Relaxed structures from a DFT study of the reaction Si-H* + MgCp2 → Si-Mg(C5H5)* + CpH (ligand exchange on a hydrogen-ended surface) on Si(111), with one H on each top Si atom

They can include metastable forms, forms that only their symmetry keeps from distorting, and reference structures, such as a clean host or a free molecule. Many lattices were held, and may come from another functional. Learned potentials proposed many of the starting structures, and made any amorphous part.

A slab (10 C, 28 H, 1 Mg and 54 Si atoms), relaxed in r2SCAN+rVV10 with the first 27 atoms held:
93
Lattice="11.531 0 0 -5.7655 9.9861 0 0 0 27.5" pbc="T T F"
H 1.922 1.11 6
H 5.766 1.11 6
H 9.609 1.11 6
H 0 4.438 6
H 3.844 4.438 6
H 7.687 4.438 6
H -1.922 7.767 6
H 1.922 7.767 6
H 5.766 7.767 6
Si 1.922 1.11 7.496
Si 5.766 1.11 7.496
Si 9.609 1.11 7.496
Si 0 4.438 7.496
Si 3.844 4.438 7.496
Si 7.687 4.438 7.496
Si -1.922 7.767 7.496
Si 1.922 7.767 7.496
Si 5.766 7.767 7.496
Si 0 0 8.28
Si 3.844 0 8.28
Si 7.687 0 8.28
Si -1.922 3.329 8.28
Si 1.922 3.329 8.28
Si 5.766 3.329 8.28
Si -3.844 6.658 8.28
Si 0 6.658 8.28
Si 3.844 6.658 8.28
Si 0.001 0.001 10.627
Si 3.844 -0.001 10.627
Si -1.921 3.328 10.628
Si 1.922 3.328 10.628
Si 5.766 3.328 10.628
Si -3.844 6.657 10.628
Si 0.001 6.658 10.627
Si 3.843 6.657 10.625
Si 1.922 9.985 10.627
Si 0 2.219 11.416
Si 3.845 2.218 11.412
Si 7.689 2.217 11.412
Si -1.92 5.548 11.411
Si 1.923 5.547 11.41
Si 5.764 5.548 11.412
Si -3.843 8.876 11.412
Si 0.001 8.877 11.416
Si 3.845 8.875 11.409
Si 0.001 2.219 13.769
Si 3.845 2.216 13.762
Si 7.69 2.214 13.761
Si -1.919 5.547 13.76
Si 1.923 5.547 13.759
Si 5.76 5.549 13.761
Si -3.843 8.876 13.762
Si 0.002 8.875 13.767
Si 3.844 8.872 13.756
Si 1.924 1.108 14.526
Si 5.768 1.109 14.526
Si 9.612 1.101 14.524
Si 0.004 4.44 14.525
Si 3.84 4.434 14.524
Si 7.685 4.438 14.504
Si -1.922 7.765 14.525
Si 1.926 7.764 14.524
Si 5.767 7.768 14.523
H 1.927 1.106 16.022
H 5.771 1.116 16.023
H 9.609 1.079 16.018
H 3.83 4.429 16.019
H 7.684 4.443 15.997
H 0.015 4.45 16.02
H -1.925 7.76 16.022
H 1.931 7.763 16.019
H 5.765 7.776 16.019
H 9.481 3.317 17.084
H 5.837 5.429 17.172
C 9.447 3.352 18.164
C 5.912 5.378 18.25
H -1.009 5.255 18.63
H 8.387 1.459 18.69
H 4.85 3.472 18.732
H 6.997 7.262 18.761
C 8.872 2.372 19.011
C -1.533 4.374 18.98
C 5.388 4.348 19.073
C 6.52 6.347 19.088
Mg 7.698 4.357 19.332
C -1.765 4.022 20.334
C 9.071 2.786 20.354
C 5.67 4.683 20.423
C 6.368 5.917 20.432
H 8.756 2.248 21.238
H -1.456 4.592 21.2
H 5.395 4.102 21.293
H 6.72 6.442 21.31

A slab (10 C, 28 H, 1 Mg and 54 Si atoms), relaxed in r2SCAN+rVV10 with the first 27 atoms held:
93
Lattice="11.531 0 0 -5.7655 9.9861 0 0 0 27.5" pbc="T T F"
H 1.922 1.11 6
H 5.766 1.11 6
H 9.609 1.11 6
H 0 4.438 6
H 3.844 4.438 6
H 7.687 4.438 6
H -1.922 7.767 6
H 1.922 7.767 6
H 5.766 7.767 6
Si 1.922 1.11 7.496
Si 5.766 1.11 7.496
Si 9.609 1.11 7.496
Si 0 4.438 7.496
Si 3.844 4.438 7.496
Si 7.687 4.438 7.496
Si -1.922 7.767 7.496
Si 1.922 7.767 7.496
Si 5.766 7.767 7.496
Si 0 0 8.28
Si 3.844 0 8.28
Si 7.687 0 8.28
Si -1.922 3.329 8.28
Si 1.922 3.329 8.28
Si 5.766 3.329 8.28
Si -3.844 6.658 8.28
Si 0 6.658 8.28
Si 3.844 6.658 8.28
Si 0 0 10.627
Si 3.847 0.001 10.628
Si 7.687 0.003 10.63
Si -1.922 3.328 10.629
Si 1.923 3.328 10.631
Si 5.769 3.329 10.627
Si -3.843 6.655 10.621
Si 0.001 6.656 10.629
Si 3.842 6.657 10.626
Si 0.001 2.218 11.417
Si 3.848 2.22 11.416
Si 7.689 2.22 11.422
Si -1.923 5.547 11.407
Si 1.924 5.547 11.419
Si 5.765 5.55 11.402
Si -3.841 8.873 11.402
Si 0.003 8.875 11.417
Si 3.843 8.876 11.41
Si 5.804 5.529 13.744
Si -3.837 8.868 13.748
Si 0.003 2.219 13.772
Si 3.851 2.219 13.769
Si 7.691 2.244 13.775
Si -1.94 5.531 13.751
Si 1.925 5.541 13.772
Si 0.002 8.874 13.771
Si 3.846 8.873 13.761
Si 1.929 1.097 14.514
Si 5.778 1.111 14.526
Si 9.606 1.108 14.521
Si -0.011 4.443 14.52
Si 3.868 4.447 14.51
Si -1.92 7.749 14.514
Si 1.927 7.762 14.527
Si 5.772 7.754 14.498
Si 7.701 4.437 14.614
H 1.94 1.053 16.009
H 5.772 1.119 16.026
H 9.605 1.104 16.021
H -0.059 4.461 16.012
H 3.903 4.457 16.007
H -1.938 7.742 16.014
H 1.933 7.765 16.025
H 5.785 7.764 15.997
Mg 7.349 4.757 17.127
H 0.1 2.235 17.259
H 2.662 2.943 17.586
H 4.841 6.237 17.939
C 1.765 3.398 17.987
C 0.482 2.664 18.198
H 2.352 5.465 18.311
C 1.6 4.685 18.355
C 5.698 5.762 18.398
H 7.179 7.429 18.52
C -0.436 3.71 18.741
H 4.997 3.667 18.713
C 6.934 6.39 18.697
C 5.786 4.403 18.793
C 0.232 4.88 18.822
H 0.595 1.809 18.881
H -1.465 3.525 19.022
H -0.166 5.825 19.174
C 7.08 4.188 19.338
C 7.79 5.418 19.28
H -2.737 5.592 19.643
H 7.444 3.261 19.762

A slab (10 C, 28 H, 1 Mg and 54 Si atoms), relaxed in r2SCAN+rVV10 with the first 27 atoms held:
93
Lattice="11.531 0 0 -5.7655 9.9861 0 0 0 27.5" pbc="T T F"
H 1.922 1.11 6
H 5.765 1.11 6
H 9.609 1.11 6
H 0 4.438 6
H 3.844 4.438 6
H 7.687 4.438 6
H -1.922 7.767 6
H 1.922 7.767 6
H 5.766 7.767 6
Si 1.922 1.11 7.496
Si 5.765 1.11 7.496
Si 9.609 1.11 7.496
Si 0 4.438 7.496
Si 3.844 4.438 7.496
Si 7.687 4.438 7.496
Si -1.922 7.767 7.496
Si 1.922 7.767 7.496
Si 5.766 7.767 7.496
Si 0 0 8.28
Si 3.844 0 8.28
Si 7.687 0 8.28
Si -1.922 3.329 8.28
Si 1.922 3.329 8.28
Si 5.766 3.329 8.28
Si -3.844 6.657 8.28
Si 0 6.657 8.28
Si 3.844 6.657 8.28
Si 0.003 0.001 10.627
Si 3.845 -0.001 10.628
Si 7.688 0.001 10.626
Si -1.922 3.328 10.629
Si 1.922 3.328 10.628
Si 5.767 3.329 10.629
Si -3.843 6.657 10.629
Si 0.001 6.657 10.628
Si 3.846 6.657 10.625
Si 0.001 2.219 11.415
Si 3.845 2.218 11.411
Si 7.689 2.217 11.417
Si -1.921 5.547 11.415
Si 1.925 5.548 11.409
Si 5.766 5.548 11.416
Si -3.842 8.876 11.415
Si 0.003 8.877 11.41
Si 3.845 8.876 11.405
Si 3.846 8.875 13.75
Si 0.002 2.217 13.766
Si 3.843 2.216 13.76
Si 7.692 2.214 13.769
Si -1.92 5.547 13.767
Si 1.927 5.551 13.757
Si 5.766 5.55 13.768
Si -3.843 8.876 13.766
Si 0.006 8.876 13.758
Si 1.924 1.108 14.528
Si 5.765 1.106 14.521
Si 9.615 1.1 14.525
Si 0.008 4.44 14.519
Si 3.843 4.435 14.52
Si 7.688 4.435 14.52
Si -1.915 7.769 14.52
Si 1.929 7.768 14.522
Si 5.763 7.771 14.524
H 1.927 1.109 16.023
H 5.751 1.099 16.017
H 9.621 1.075 16.018
H 3.83 4.427 16.016
H 7.682 4.436 16.014
H 0.029 4.455 16.015
H -1.895 7.777 16.016
H 1.931 7.769 16.017
H 5.747 7.788 16.017
H -1.672 3.397 17.274
H 5.551 5.523 17.444
H -3.668 6.901 17.352
H 7.552 2.022 17.472
C 9.363 3.116 18.193
C 7.357 6.566 18.248
C 8.147 2.391 18.297
C 6.138 5.84 18.297
Mg 7.798 4.496 19.203
C -1.709 3.396 19.505
C -3.744 6.789 19.581
C 7.855 2.223 19.675
C 5.817 5.615 19.66
H -0.802 3.927 19.761
H -2.852 7.325 19.878
H 4.941 5.097 20.029
H 7 1.701 20.084
C 8.89 2.844 20.422
C 6.836 6.2 20.454
H 8.962 2.879 21.501
H 6.874 6.208 21.535

A slab (10 C, 28 H, 1 Mg and 54 Si atoms), relaxed in r2SCAN+rVV10 with the first 27 atoms held:
93
Lattice="11.531 0 0 -5.7655 9.9861 0 0 0 27.5" pbc="T T F"
H 1.922 1.11 6
H 5.765 1.11 6
H 9.609 1.11 6
H 0 4.438 6
H 3.844 4.438 6
H 7.687 4.438 6
H -1.922 7.767 6
H 1.922 7.767 6
H 5.766 7.767 6
Si 1.922 1.11 7.496
Si 5.765 1.11 7.496
Si 9.609 1.11 7.496
Si 0 4.438 7.496
Si 3.844 4.438 7.496
Si 7.687 4.438 7.496
Si -1.922 7.767 7.496
Si 1.922 7.767 7.496
Si 5.766 7.767 7.496
Si 0 0 8.28
Si 3.844 0 8.28
Si 7.687 0 8.28
Si -1.922 3.329 8.28
Si 1.922 3.329 8.28
Si 5.766 3.329 8.28
Si -3.844 6.657 8.28
Si 0 6.657 8.28
Si 3.844 6.657 8.28
Si 0 -0.001 10.626
Si 7.687 0 10.628
Si 1.922 3.329 10.626
Si 5.768 3.329 10.63
Si 9.608 3.327 10.629
Si -0.001 6.658 10.627
Si 3.844 6.656 10.627
Si 7.686 6.656 10.629
Si -1.921 9.985 10.626
Si 0.002 2.218 11.411
Si 3.844 2.218 11.407
Si 7.688 2.216 11.421
Si -1.921 5.546 11.411
Si 1.922 5.548 11.41
Si 5.764 5.548 11.419
Si -3.842 8.876 11.41
Si 0.001 8.876 11.415
Si 3.844 8.875 11.409
Si 0.003 2.218 13.76
Si 3.843 2.216 13.754
Si 7.692 2.213 13.775
Si -1.92 5.546 13.759
Si 1.921 5.55 13.758
Si 5.763 5.549 13.773
Si -3.841 8.876 13.758
Si 0.002 8.873 13.765
Si 3.844 8.876 13.755
Si 1.924 1.107 14.521
Si 5.761 1.106 14.523
Si 9.62 1.103 14.526
Si 0.003 4.437 14.521
Si 3.836 4.431 14.517
Si 7.69 4.438 14.518
Si -1.922 7.764 14.524
Si 1.927 7.766 14.527
Si 5.767 7.775 14.522
H 1.928 1.109 16.017
H 5.736 1.102 16.019
H 9.644 1.089 16.019
H 0.01 4.44 16.016
H 3.808 4.414 16.011
H 7.7 4.448 16.012
H -1.926 7.76 16.02
H 1.931 7.765 16.022
H 5.769 7.806 16.016
H 5.666 5.596 17.01
H 7.647 1.914 17.266
H -1.952 3.766 17.582
C 5.664 5.548 18.09
C 8.026 2.286 18.209
C 9.041 3.264 18.376
H 4.123 3.989 18.517
H 7.182 7.085 18.658
C 4.85 4.702 18.884
C 6.466 6.332 18.959
Mg 7.068 4.112 19.256
C 7.602 1.87 19.496
H 6.846 1.124 19.706
C 9.241 3.455 19.767
H -1.575 4.129 20.22
C 5.147 4.962 20.247
C 6.146 5.97 20.294
C 8.352 2.593 20.46
H 4.686 4.484 21.101
H 6.576 6.397 21.19
H 8.268 2.496 21.534

A slab (10 C, 28 H, 1 Mg and 54 Si atoms), relaxed in r2SCAN+rVV10 with the first 27 atoms held:
93
Lattice="11.531 0 0 -5.7655 9.9861 0 0 0 27.5" pbc="T T F"
H 1.922 1.11 6
H 5.765 1.11 6
H 9.609 1.11 6
H 0 4.438 6
H 3.844 4.438 6
H 7.687 4.438 6
H -1.922 7.767 6
H 1.922 7.767 6
H 5.766 7.767 6
Si 1.922 1.11 7.496
Si 5.765 1.11 7.496
Si 9.609 1.11 7.496
Si 0 4.438 7.496
Si 3.844 4.438 7.496
Si 7.687 4.438 7.496
Si -1.922 7.767 7.496
Si 1.922 7.767 7.496
Si 5.766 7.767 7.496
Si 0 0 8.28
Si 3.844 0 8.28
Si 7.687 0 8.28
Si -1.922 3.329 8.28
Si 1.922 3.329 8.28
Si 5.766 3.329 8.28
Si -3.844 6.657 8.28
Si 0 6.657 8.28
Si 3.844 6.657 8.28
Si 0.002 -0.001 10.627
Si 3.845 -0.001 10.627
Si 7.688 0 10.626
Si -1.922 3.328 10.629
Si 1.922 3.329 10.627
Si 5.767 3.329 10.629
Si -3.844 6.657 10.629
Si 0.001 6.656 10.628
Si 3.844 6.656 10.627
Si 0.001 2.218 11.412
Si 3.844 2.219 11.41
Si 7.688 2.216 11.416
Si -1.921 5.547 11.413
Si 1.923 5.546 11.415
Si 5.765 5.548 11.416
Si -3.842 8.876 11.414
Si 0.003 8.876 11.408
Si 3.844 8.876 11.408
Si 0.001 2.217 13.761
Si 3.842 2.218 13.758
Si 7.689 2.212 13.768
Si -1.921 5.547 13.763
Si 1.922 5.548 13.767
Si 5.765 5.55 13.768
Si -3.842 8.876 13.764
Si 0.005 8.875 13.756
Si 3.846 8.875 13.755
Si 1.923 1.109 14.525
Si 5.76 1.104 14.52
Si 9.616 1.103 14.524
Si 0 4.435 14.525
Si 3.844 4.435 14.524
Si 7.688 4.435 14.515
Si -1.915 7.769 14.519
Si 1.926 7.768 14.525
Si 5.766 7.772 14.525
H 1.925 1.112 16.02
H 5.739 1.092 16.015
H 9.631 1.091 16.018
H -0.003 4.435 16.021
H 3.838 4.424 16.02
H 7.692 4.433 16.009
H -1.898 7.778 16.015
H 1.926 7.774 16.02
H 5.758 7.788 16.019
H 7.588 2.166 17.121
H -3.57 6.578 17.282
H 5.422 5.721 17.57
H -1.571 2.952 18.12
C 7.826 2.294 18.168
C 7.453 6.393 18.219
C 6.115 5.943 18.372
C 9.076 2.71 18.696
H 5.92 1.721 19.179
C 6.946 2.058 19.255
Mg 7.504 4.316 19.264
C -3.526 6.577 19.513
H -2.525 6.924 19.732
C 5.84 5.854 19.761
C 8.968 2.727 20.111
H 4.901 5.551 20.204
C 7.652 2.325 20.455
C 7.008 6.245 20.465
H 9.756 2.989 20.805
H 7.259 2.229 21.459
H 7.115 6.292 21.541

A slab (10 C, 28 H, 1 Mg and 54 Si atoms), relaxed in r2SCAN+rVV10 with the first 27 atoms held:
93
Lattice="11.531 0 0 -5.7655 9.9861 0 0 0 27.5" pbc="T T F"
H 1.922 1.11 6
H 5.766 1.11 6
H 9.609 1.11 6
H 0 4.438 6
H 3.844 4.438 6
H 7.687 4.438 6
H -1.922 7.767 6
H 1.922 7.767 6
H 5.766 7.767 6
Si 1.922 1.11 7.496
Si 5.766 1.11 7.496
Si 9.609 1.11 7.496
Si 0 4.438 7.496
Si 3.844 4.438 7.496
Si 7.687 4.438 7.496
Si -1.922 7.767 7.496
Si 1.922 7.767 7.496
Si 5.766 7.767 7.496
Si 0 0 8.28
Si 3.844 0 8.28
Si 7.687 0 8.28
Si -1.922 3.329 8.28
Si 1.922 3.329 8.28
Si 5.766 3.329 8.28
Si -3.844 6.658 8.28
Si 0 6.658 8.28
Si 3.844 6.658 8.28
Si 0.002 0 10.626
Si 3.844 -0.001 10.627
Si 7.688 0.002 10.626
Si -1.922 3.328 10.629
Si 1.922 3.329 10.627
Si 5.767 3.329 10.629
Si -3.844 6.657 10.629
Si 0 6.657 10.627
Si 3.845 6.657 10.626
Si 0.001 2.219 11.413
Si 3.844 2.219 11.41
Si 7.688 2.218 11.418
Si -1.921 5.547 11.414
Si 1.924 5.548 11.41
Si 5.765 5.548 11.416
Si -3.842 8.876 11.414
Si 0.002 8.877 11.409
Si 3.844 8.876 11.405
Si 3.844 8.876 13.75
Si 0 2.217 13.764
Si 3.841 2.217 13.758
Si 7.69 2.215 13.771
Si -1.921 5.548 13.764
Si 1.924 5.55 13.759
Si 5.764 5.551 13.768
Si -3.844 8.876 13.764
Si 0.004 8.875 13.757
Si 1.922 1.109 14.525
Si 5.761 1.106 14.52
Si 9.614 1.101 14.525
Si 0.004 4.439 14.52
Si 3.842 4.435 14.52
Si 7.687 4.438 14.52
Si -1.917 7.769 14.52
Si 1.926 7.768 14.522
Si 5.761 7.772 14.523
H 1.926 1.111 16.02
H 5.741 1.095 16.015
H 9.624 1.079 16.018
H 0.016 4.447 16.016
H 3.829 4.425 16.016
H 7.687 4.443 16.014
H -1.9 7.776 16.016
H 1.929 7.77 16.017
H 5.746 7.789 16.016
H 7.485 2.1 17.312
H -3.715 6.804 17.331
H -1.659 3.34 17.454
H 5.438 5.553 17.51
C 8.004 2.379 18.219
C 7.316 6.514 18.246
C 9.262 3.032 18.294
C 6.063 5.854 18.341
Mg 7.675 4.442 19.227
C 7.552 2.143 19.543
C -3.735 6.737 19.561
C 9.587 3.198 19.665
C 5.768 5.671 19.716
H 6.629 1.651 19.82
H -2.809 7.23 19.825
H -1.042 3.653 20.053
H 4.878 5.207 20.119
C 8.531 2.649 20.436
C 6.839 6.216 20.47
H 8.486 2.611 21.517
H 6.907 6.243 21.549

A slab (5 C, 22 H, 1 Mg and 54 Si atoms), relaxed in r2SCAN+rVV10 with the first 27 atoms held:
82
Lattice="11.531 0 0 -5.7655 9.9861 0 0 0 27.5" pbc="T T F"
H 1.922 1.11 6
H 5.765 1.11 6
H 9.609 1.11 6
H 0 4.438 6
H 3.844 4.438 6
H 7.687 4.438 6
H -1.922 7.767 6
H 1.922 7.767 6
H 5.766 7.767 6
Si 1.922 1.11 7.496
Si 5.765 1.11 7.496
Si 9.609 1.11 7.496
Si 0 4.438 7.496
Si 3.844 4.438 7.496
Si 7.687 4.438 7.496
Si -1.922 7.767 7.496
Si 1.922 7.767 7.496
Si 5.766 7.767 7.496
Si 0 0 8.28
Si 3.844 0 8.28
Si 7.687 0 8.28
Si -1.922 3.329 8.28
Si 1.922 3.329 8.28
Si 5.766 3.329 8.28
Si -3.844 6.657 8.28
Si 0 6.657 8.28
Si 3.844 6.657 8.28
Si 0.002 0 10.628
Si 3.844 0 10.629
Si -1.922 3.33 10.626
Si 1.923 3.329 10.629
Si 5.767 3.33 10.626
Si -3.843 6.656 10.628
Si 0 6.656 10.629
Si 3.846 6.656 10.629
Si 1.923 9.983 10.626
Si 0 2.22 11.412
Si 3.847 2.22 11.413
Si 7.689 2.215 11.401
Si -1.92 5.547 11.415
Si 1.924 5.548 11.415
Si 5.768 5.547 11.417
Si -3.842 8.875 11.414
Si 0.002 8.876 11.413
Si 3.846 8.876 11.412
Si 7.691 2.254 13.744
Si 0.001 2.221 13.764
Si 3.847 2.221 13.765
Si -1.94 5.537 13.763
Si 1.926 5.547 13.768
Si 5.791 5.535 13.767
Si -3.841 8.874 13.766
Si 0.002 8.88 13.765
Si 3.847 8.877 13.764
Si 1.924 1.109 14.523
Si 5.782 1.12 14.509
Si 9.599 1.118 14.509
Si -0.006 4.443 14.519
Si 3.857 4.442 14.521
Si -1.917 7.759 14.519
Si 1.925 7.768 14.523
Si 5.768 7.758 14.521
Si 7.694 4.442 14.605
H 1.923 1.11 16.02
H 5.791 1.133 16.009
H 9.591 1.133 16.009
H -0.017 4.438 16.019
H 3.864 4.437 16.021
H -1.921 7.756 16.018
H 1.925 7.769 16.02
H 5.77 7.759 16.019
Mg 7.718 4.034 17.124
H 7.77 1.281 18.367
C 7.737 2.321 18.662
H 5.545 2.738 18.77
H -1.634 2.855 18.855
C 6.563 3.09 18.872
C 8.858 3.153 18.917
C 6.957 4.399 19.257
C 8.378 4.438 19.285
H 6.294 5.216 19.508
H -2.544 5.288 19.563

A slab (5 C, 22 H, 1 Mg and 54 Si atoms), relaxed in r2SCAN+rVV10 with the first 27 atoms held:
82
Lattice="11.531 0 0 -5.7655 9.9861 0 0 0 27.5" pbc="T T F"
H 1.922 1.11 6
H 5.765 1.11 6
H 9.609 1.11 6
H 0 4.438 6
H 3.844 4.438 6
H 7.687 4.438 6
H -1.922 7.767 6
H 1.922 7.767 6
H 5.766 7.767 6
Si 1.922 1.11 7.496
Si 5.765 1.11 7.496
Si 9.609 1.11 7.496
Si 0 4.438 7.496
Si 3.844 4.438 7.496
Si 7.687 4.438 7.496
Si -1.922 7.767 7.496
Si 1.922 7.767 7.496
Si 5.766 7.767 7.496
Si 0 0 8.28
Si 3.844 0 8.28
Si 7.687 0 8.28
Si -1.922 3.329 8.28
Si 1.922 3.329 8.28
Si 5.766 3.329 8.28
Si -3.844 6.657 8.28
Si 0 6.657 8.28
Si 3.844 6.657 8.28
Si 0.002 -0.001 10.628
Si 3.845 0 10.629
Si 7.689 0.001 10.629
Si -1.922 3.329 10.625
Si 1.923 3.328 10.629
Si 5.768 3.329 10.628
Si -3.843 6.655 10.626
Si 0.005 6.659 10.626
Si 3.847 6.656 10.629
Si 0 2.219 11.413
Si 3.846 2.219 11.414
Si 7.689 2.219 11.415
Si -1.916 5.549 11.4
Si 1.925 5.547 11.414
Si 5.768 5.546 11.416
Si -3.842 8.874 11.414
Si 0.003 8.877 11.415
Si 3.846 8.876 11.414
Si -1.948 5.529 13.742
Si 0 2.219 13.765
Si 3.847 2.219 13.766
Si 7.69 2.244 13.764
Si 1.924 5.545 13.766
Si 5.791 5.533 13.765
Si -3.841 8.873 13.766
Si 0.001 8.876 13.768
Si 3.848 8.875 13.767
Si 1.925 1.108 14.524
Si 5.777 1.113 14.521
Si 9.603 1.113 14.519
Si -0.013 4.444 14.51
Si 3.855 4.441 14.52
Si -1.919 7.747 14.511
Si 1.926 7.765 14.524
Si 5.77 7.755 14.521
Si 7.69 4.436 14.606
H 1.924 1.109 16.021
H 5.778 1.12 16.02
H 9.602 1.123 16.019
H -0.034 4.446 16.01
H 3.858 4.438 16.019
H -1.929 7.73 16.011
H 5.778 7.749 16.021
H 1.927 7.765 16.021
Mg 7.976 4.584 17.139
H -1.209 5.951 18.451
C -2.109 5.416 18.723
H -1.415 3.297 18.835
C -2.22 4.015 18.921
C -3.387 5.994 18.945
H -3.627 7.046 18.883
C 7.965 3.725 19.268
C 7.243 4.949 19.284
H 7.566 2.748 19.506
H 6.198 5.068 19.535

A slab (5 C, 22 H, 1 Mg and 54 Si atoms), relaxed in r2SCAN+rVV10 with the first 27 atoms held:
82
Lattice="11.531 0 0 -5.7655 9.9861 0 0 0 27.5" pbc="T T F"
H 1.922 1.11 6
H 5.766 1.11 6
H 9.609 1.11 6
H 0 4.438 6
H 3.844 4.438 6
H 7.687 4.438 6
H -1.922 7.767 6
H 1.922 7.767 6
H 5.766 7.767 6
Si 1.922 1.11 7.496
Si 5.766 1.11 7.496
Si 9.609 1.11 7.496
Si 0 4.438 7.496
Si 3.844 4.438 7.496
Si 7.687 4.438 7.496
Si -1.922 7.767 7.496
Si 1.922 7.767 7.496
Si 5.766 7.767 7.496
Si 0 0 8.28
Si 3.844 0 8.28
Si 7.687 0 8.28
Si -1.922 3.329 8.28
Si 1.922 3.329 8.28
Si 5.766 3.329 8.28
Si -3.844 6.658 8.28
Si 0 6.658 8.28
Si 3.844 6.658 8.28
Si 0.002 -0.001 10.628
Si 3.845 0 10.629
Si 7.689 0 10.629
Si -1.922 3.328 10.627
Si 1.923 3.328 10.629
Si 5.769 3.328 10.627
Si -3.842 6.656 10.626
Si 0.002 6.658 10.627
Si 3.844 6.657 10.627
Si 0.001 2.218 11.413
Si 3.847 2.219 11.414
Si 7.69 2.218 11.415
Si -1.918 5.547 11.405
Si 1.924 5.547 11.414
Si 5.766 5.548 11.406
Si -3.842 8.874 11.414
Si 0.003 8.876 11.414
Si 3.846 8.875 11.414
Si -1.942 5.532 13.75
Si 0.001 2.218 13.766
Si 3.849 2.219 13.766
Si 7.692 2.24 13.764
Si 1.927 5.544 13.766
Si 5.796 5.531 13.751
Si -3.84 8.873 13.766
Si 0.003 8.876 13.766
Si 3.849 8.873 13.766
Si 1.925 1.109 14.524
Si 5.778 1.112 14.52
Si 9.606 1.11 14.52
Si -0.008 4.442 14.515
Si 3.862 4.443 14.515
Si -1.918 7.751 14.514
Si 1.925 7.764 14.524
Si 5.771 7.75 14.515
Si 7.694 4.434 14.595
H 1.925 1.108 16.021
H 5.779 1.118 16.019
H 9.605 1.116 16.019
H -0.023 4.443 16.015
H 3.875 4.443 16.014
H -1.924 7.738 16.014
H 5.777 7.737 16.015
H 1.925 7.763 16.021
Mg 7.699 4.694 17.131
H -3.827 7.337 18.595
C 7.701 6.275 18.803
H -1.654 5.781 18.913
H 5.522 5.797 18.914
C -2.684 5.454 18.967
C 6.549 5.462 18.967
C 6.982 4.136 19.235
C 8.403 4.132 19.236
H 6.343 3.285 19.43
H 9.036 3.277 19.432

A slab (5 C, 22 H, 1 Mg and 54 Si atoms), relaxed in r2SCAN+rVV10 with the first 27 atoms held:
82
Lattice="11.531 0 0 -5.7655 9.9861 0 0 0 27.5" pbc="T T F"
H 1.922 1.11 6
H 5.766 1.11 6
H 9.609 1.11 6
H 0 4.438 6
H 3.844 4.438 6
H 7.687 4.438 6
H -1.922 7.767 6
H 1.922 7.767 6
H 5.766 7.767 6
Si 1.922 1.11 7.496
Si 5.766 1.11 7.496
Si 9.609 1.11 7.496
Si 0 4.438 7.496
Si 3.844 4.438 7.496
Si 7.687 4.438 7.496
Si -1.922 7.767 7.496
Si 1.922 7.767 7.496
Si 5.766 7.767 7.496
Si 0 0 8.28
Si 3.844 0 8.28
Si 7.687 0 8.28
Si -1.922 3.329 8.28
Si 1.922 3.329 8.28
Si 5.766 3.329 8.28
Si -3.844 6.658 8.28
Si 0 6.658 8.28
Si 3.844 6.658 8.28
Si 0.002 0.001 10.628
Si 3.846 0 10.628
Si 7.688 0.002 10.628
Si -1.921 3.33 10.628
Si 1.923 3.328 10.629
Si 5.769 3.329 10.625
Si -3.841 6.656 10.626
Si -0.001 6.657 10.629
Si 3.843 6.659 10.625
Si 0.001 2.22 11.414
Si 3.848 2.219 11.411
Si 7.69 2.219 11.415
Si -1.921 5.547 11.418
Si 1.923 5.548 11.412
Si 5.764 5.55 11.401
Si -3.841 8.875 11.412
Si 0.003 8.877 11.415
Si 3.845 8.877 11.411
Si 5.8 5.531 13.743
Si 0.001 2.22 13.766
Si 3.849 2.218 13.762
Si 7.691 2.242 13.763
Si -1.939 5.535 13.768
Si 1.927 5.545 13.762
Si -3.838 8.875 13.764
Si 0.004 8.877 13.768
Si 3.849 8.875 13.762
Si 1.926 1.11 14.523
Si 5.778 1.114 14.52
Si 9.606 1.112 14.519
Si -0.002 4.442 14.521
Si 3.863 4.443 14.505
Si -1.918 7.757 14.521
Si 1.929 7.765 14.522
Si 5.772 7.752 14.507
Si 7.694 4.434 14.603
H 1.929 1.11 16.02
H 5.779 1.129 16.02
H 9.606 1.113 16.017
H -0.001 4.441 16.019
H 3.873 4.438 16.005
H 5.776 7.744 16.006
H -1.923 7.757 16.02
H 1.932 7.762 16.019
Mg 7.26 4.627 17.107
H 4.8 6.029 18.152
C 5.688 5.533 18.521
H 5.025 3.409 18.726
H 7.163 7.203 18.674
C 5.808 4.151 18.82
C 6.935 6.152 18.796
C 7.131 3.914 19.282
C 7.828 5.152 19.266
H 7.53 2.965 19.613
H -2.68 5.31 19.581
